Relaxed surfaces of In3AlO6 (R-3)

Miller indices refer to the conventional cell with roughly a = 9.0 Å, c = 10.6 Å. A slab's termination, or an adsorbate's site, needn't be the most stable one. Unless it was free, the lattice is the bulk crystal's, which may come from another functional.

A (21-31) slab (8 Al, 24 In and 48 O atoms), relaxed in r2SCAN with the first 32 atoms held:
80
Lattice="6.1859 0 0 -0.4354 13.6948 0 0 0 25.3892" pbc="T T F"
In 3.109 10.507 10.733
In 1.05 13.055 10.749
Al 2.803 6.747 10.895
In 4.556 0.439 11.041
In 2.496 2.986 11.056
In 5.568 5.178 11.213
O 0.349 3.199 11.27
O 3.328 4.928 11.314
O 0.979 6.551 11.523
O 2.532 0.866 11.828
O 1.384 11.191 11.805
O 5.422 12.692 11.946
Al 5.751 10.835 12.291
O -0.107 8.979 12.636
O 3.218 7.109 12.754
O 3.931 10.479 12.777
O 4.772 1.425 13.058
O 2.422 3.047 13.267
O 5.401 4.776 13.311
In 0.182 2.797 13.368
In 3.255 4.989 13.525
In 1.195 7.537 13.541
Al 2.948 1.229 13.687
In 4.266 8.615 13.832
In 2.206 11.163 13.848
In 5.278 13.355 14.005
O 0.059 11.376 14.062
O 3.038 13.105 14.106
O 1.124 1.033 14.315
O 1.529 5.673 14.596
O 2.242 9.043 14.619
O 5.567 7.173 14.738
O 3.813 7.636 7.122
O 3.245 4.243 7.27
O 2.593 0.345 7.528
O 4.56 12.494 7.555
O 5.624 2.031 7.678
In 0.415 0.161 7.779
In 3.519 2.198 7.885
In 1.467 4.694 8.192
In 4.271 5.992 8.207
In 2.376 8.54 8.228
Al 2.82 12.382 8.216
O 0.33 8.888 8.404
O 3.228 10.507 8.433
In 5.454 10.705 8.387
O 0.951 12.056 8.556
O 5.736 4.594 8.948
O 1.666 2.809 9.055
O 2.281 6.329 9.102
Al 6.046 2.545 9.489
O 0.169 0.728 9.851
O 4.248 2.315 9.944
O 3.063 12.647 9.999
O 4.638 6.925 10.219
O 2.321 8.56 10.428
In 0.06 8.338 10.537
O 5.25 10.314 10.486
Al 5.912 5.342 15.144
O 0.076 3.488 15.437
O 3.379 1.651 15.481
O 4.111 5 15.55
O 4.437 9.6 15.981
O 2.142 11.174 16.124
O 4.964 13.063 16.064
In 2.89 13.168 16.265
Al 2.569 9.265 16.393
In 1.45 2.219 16.453
In -0.112 10.932 16.542
In 4.477 3.042 16.603
In 2.35 5.708 16.692
In 5.422 7.767 16.808
O 0.226 5.898 16.892
O 3.261 7.59 17.012
O 0.86 9.08 17.042
O 1.809 0.316 17.317
O 2.625 3.713 17.394
O 5.766 1.665 17.564
Al -0.342 13.624 17.569
O 5.744 12.039 18.25

A (21-34) slab (12 Al, 36 In and 72 O atoms), relaxed in r2SCAN:
120
Lattice="6.1859 0 0 0.2903 19.6967 0 0 0 24.9529" pbc="T T F"
O 4.211 9.689 7.226
O 5.586 11.842 7.29
O 1.435 19.209 7.351
O 2.495 2.074 7.541
In 4.456 2.711 7.479
O 2.468 6.459 7.53
O 5.961 4.163 7.555
In 0.437 6.115 7.573
In 3.462 11.681 7.596
O 6.14 15.839 7.586
O 3.508 13.73 7.72
O 4.577 0.68 7.816
O 0.332 8.248 7.771
Al 5.942 10.118 7.758
Al 2.808 0.088 7.869
In 2.569 8.577 7.866
O 1.637 10.503 7.936
O 3.56 17.989 7.902
In 5.728 13.836 7.966
In 1.582 17.143 8.02
In 0.015 0.19 9.006
In 4.668 16.649 9.011
O 4.002 3.825 9.285
O 5.389 6.067 9.308
O 1.148 13.338 9.309
In 3.23 5.815 9.447
O 2.59 15.838 9.405
Al 2.975 13.995 9.542
O 2.2 0.422 9.587
In 2.234 2.596 9.642
Al 5.806 4.2 9.591
O 5.766 10.114 9.589
O 6.425 17.814 9.591
O 0.078 2.375 9.709
O 3.346 8.004 9.733
O 3.383 12.046 9.761
O 4.804 14.552 9.849
O 1.435 4.691 9.851
In 5.567 8.052 10.011
In 1.367 11.311 10.077
O 4.256 17.518 11.049
O 5.267 0.107 11.076
In 4.428 10.874 11.158
In 6.385 14.119 11.183
O 0.995 7.548 11.265
In 3.432 19.521 11.344
O 2.382 10.015 11.438
O 2.43 14.166 11.428
Al 6.062 17.952 11.429
O 3.166 2.126 11.54
O 5.611 4.261 11.471
O 3.221 6.231 11.637
Al 2.808 8.156 11.595
O 6.236 11.978 11.621
In 2.535 16.369 11.575
In 5.388 2.11 11.737
O 0.378 16.15 11.821
O 4.646 8.735 11.871
O 1.692 18.397 11.877
In 1.188 5.438 11.953
In 4.272 4.97 13
O 0.814 1.673 13.082
O 4.059 11.708 13.075
O 5.373 13.955 13.132
In 6.258 8.298 13.216
O 2.24 4.178 13.316
O 5.701 18.127 13.331
Al 2.652 2.253 13.358
O 2.295 8.282 13.413
In 3.216 13.736 13.378
O 3.078 0.393 13.515
O 6.035 6.147 13.482
Al 5.875 12.152 13.524
O 3.321 15.939 13.524
In 2.319 10.584 13.609
O 4.465 2.861 13.688
In 5.551 15.986 13.77
In 1.322 19.231 13.795
O 0.193 10.301 13.877
O 1.495 12.587 13.904
In 6.079 2.356 14.942
In 4.384 18.794 14.876
O 4.025 5.718 15.102
O 0.947 15.553 15.104
O 2.114 2.404 15.22
O 5.382 8.033 15.244
O 2.367 18.059 15.192
In 3.227 7.812 15.311
O 5.881 0.295 15.364
Al 5.84 6.208 15.362
O 3.26 9.986 15.366
O 5.512 12.29 15.362
Al 2.776 16.11 15.41
In 2.23 4.593 15.506
O 3.16 14.267 15.548
O 0.072 4.341 15.645
O 4.603 16.767 15.644
O 1.458 6.583 15.668
In 5.446 10.218 15.947
In 1.083 13.455 15.942
In 4.169 12.961 16.933
In 6.209 16.268 16.987
O 4.113 19.602 17.017
In 2.891 1.832 17.087
O 0.883 9.728 17.137
Al 2.652 10.32 17.084
O 2.191 12.116 17.051
Al 5.704 0.29 17.195
O 5.129 2.16 17.182
O 2.242 16.375 17.233
O 2.992 3.949 17.423
In 5.023 4.293 17.38
O 5.686 6.246 17.398
O 2.965 8.334 17.412
O 5.796 14.266 17.367
In 2.289 18.424 17.357
In 1.005 7.697 17.474
O 4.316 10.896 17.602
O 1.249 0.719 17.727
O 6.35 18.263 17.663

A (11-23) slab (8 Al, 24 In and 48 O atoms), relaxed in r2SCAN with the first 32 atoms held:
80
Lattice="6.1859 0 0 0.1451 13.9606 0 0 0 25.0927" pbc="T T F"
O 3.363 5.226 10.485
O 5.712 3.243 10.578
In 1.34 4.445 10.924
O 5.547 13.05 10.899
O 3.328 1.089 11.022
O 4.221 10.796 11.116
In 3.4 12.84 11.115
In 5.568 1.193 11.27
Al 6.041 11.287 11.465
In 0.182 7.42 11.66
In 2.496 9.734 11.815
O 1.674 11.778 11.814
O 2.422 7.524 11.908
In 4.411 4.169 12.006
O 0.349 9.524 12.031
O 2.387 3.388 12.445
O 6.224 5.371 12.352
O 0.979 0.903 12.647
Al 2.803 1.534 12.834
O 4.627 2.165 13.021
O 3.363 13.641 13.223
O 5.712 11.659 13.316
O 5.401 7.505 13.637
In 1.34 12.861 13.662
O 3.328 9.505 13.761
O 4.076 5.251 13.855
In 3.255 7.295 13.853
In 5.568 9.609 14.009
Al 5.896 5.742 14.204
In 0.037 1.875 14.398
In 2.351 4.189 14.554
O 1.529 6.233 14.553
O 1.342 12.018 7.267
O 4.407 13.37 7.765
O 6.047 8.63 7.914
O 3.432 10.65 7.931
Al 3.008 12.356 7.856
O 5.561 4.636 8.089
In 1.436 9.968 8.215
O 3.469 6.581 8.286
O 4.161 2.522 8.359
In 3.419 4.504 8.401
In 5.671 6.678 8.519
In 6.237 13.003 8.647
Al 5.925 2.965 8.77
O 1.63 3.407 8.966
O 0.325 1.2 9.082
In 2.572 1.356 9.057
In 4.61 9.608 9.26
O 2.323 13.203 9.332
O 0.127 10.933 9.604
O 2.506 8.887 9.752
O 1.098 6.399 9.938
Al 2.929 7.073 10.047
O 4.759 7.672 10.323
O 2.241 1.95 14.629
In 4.405 12.555 14.709
O 0.175 3.963 14.798
O 6.18 13.813 15.071
O 2.396 11.84 15.161
O 0.989 9.309 15.384
Al 2.81 9.965 15.552
O 4.649 10.631 15.763
O 3.256 8.164 15.867
O 5.574 6.026 16.283
In 3.037 1.587 16.529
O 3.138 3.705 16.513
In 5.157 4.021 16.543
In 1.273 7.34 16.546
O 5.312 1.919 16.612
O 4.146 13.634 16.762
Al 5.883 0.063 16.879
In 0.121 10.341 17.102
O 1.427 0.553 17.343
In 2.353 12.497 17.257
O 2.315 10.433 17.366
In 4.264 7.366 17.485
O 0.221 12.378 17.571
O 5.98 8.399 17.813
O 2.529 6.528 17.988

A (12-32) slab (10 Al, 30 In and 60 O atoms), relaxed in r2SCAN:
100
Lattice="8.645 0 0 -0.2077 10.7958 0 0 0 26.7391" pbc="T T F"
O 0.003 3.922 7.581
O 7.889 9.445 7.634
O 5.379 6.528 7.66
O 5.05 1.239 7.801
In 1.155 5.562 7.845
In 6.82 0.268 7.867
O 2.378 0.843 8.033
O 2.778 6.628 8.009
In 6.615 7.887 8.328
In 1.336 2.515 8.406
Al 4.233 5.492 8.488
Al 3.713 10.722 8.511
O 2.779 4.082 8.691
O 5.45 4.154 8.67
O 2.683 9.3 8.731
O 5.305 9.626 8.706
In 0.814 10.178 8.939
O 8.32 1.151 8.979
O 8.218 6.427 8.951
In 7.393 4.39 9.346
In 4.877 2.483 9.66
In 2.599 7.656 9.979
O 4.24 0.525 10.222
O 0.625 3.244 10.319
O 3.942 5.889 10.264
O 0.611 8.598 10.378
O 6.611 7.953 10.522
O 6.748 2.708 10.662
Al 8.26 7.047 10.807
Al 8.327 1.668 10.896
In 2.358 4.388 10.875
In 5.447 9.751 10.869
O 1.244 0.592 11.01
O 1.29 6.205 11.091
O 7.183 5.509 11.215
O 7.37 0.059 11.422
O 3.764 2.908 11.478
O 3.896 8.366 11.51
In 5.324 6.637 11.645
In 3.121 0.82 11.974
In 0.285 9.708 12.207
In 6.872 3.882 12.574
O 8.349 7.637 12.657
O 8.238 2.163 12.753
O 4.703 10.456 12.829
O 4.997 4.969 12.963
O 2.269 4.382 13.085
O 2.173 9.921 13.191
In 1.165 6.2 13.314
In 6.649 0.707 13.425
Al 3.907 3.453 13.37
Al 3.803 8.851 13.37
O 5.433 7.782 13.548
O 5.545 2.525 13.655
O 2.817 1.937 13.776
O 2.903 7.246 13.91
O 8.222 4.744 13.986
O 7.902 10.065 14.082
In 0.942 3.025 14.165
In 7.321 7.994 14.532
In 4.693 6.087 14.765
In 2.49 0.27 15.094
O 3.71 9.336 15.229
O 4.05 3.999 15.261
O 0.445 6.848 15.318
O 0.631 1.397 15.524
O 6.524 0.701 15.648
O 6.57 6.315 15.729
Al 8.132 5.239 15.843
In 5.457 2.519 15.864
In 2.16 7.951 15.87
Al 7.991 10.655 15.932
O 1.066 4.199 16.078
O 0.995 9.75 16.217
O 7.189 3.663 16.42
O 6.996 9.104 16.361
O 3.873 1.018 16.475
O 3.574 6.382 16.518
In 5.008 10.046 16.76
In 2.937 4.423 17.079
In 0.421 2.517 17.393
O 8.241 0.479 17.788
O 8.139 5.756 17.761
In 6.792 7.525 17.8
O 5.035 2.825 18.048
O 2.302 8.077 18.033
O 4.923 8.403 18.008
O 2.364 2.753 18.07
Al 3.893 6.98 18.229
Al 3.582 1.415 18.251
In 6.479 4.392 18.333
In 0.991 9.816 18.411
O 5.037 0.279 18.73
O 5.436 6.064 18.706
In 6.659 1.344 18.894
O 2.764 5.668 18.938
In 0.994 6.638 18.872
O 2.436 0.379 19.079
O 8.362 8.257 19.105
O 7.811 2.984 19.159
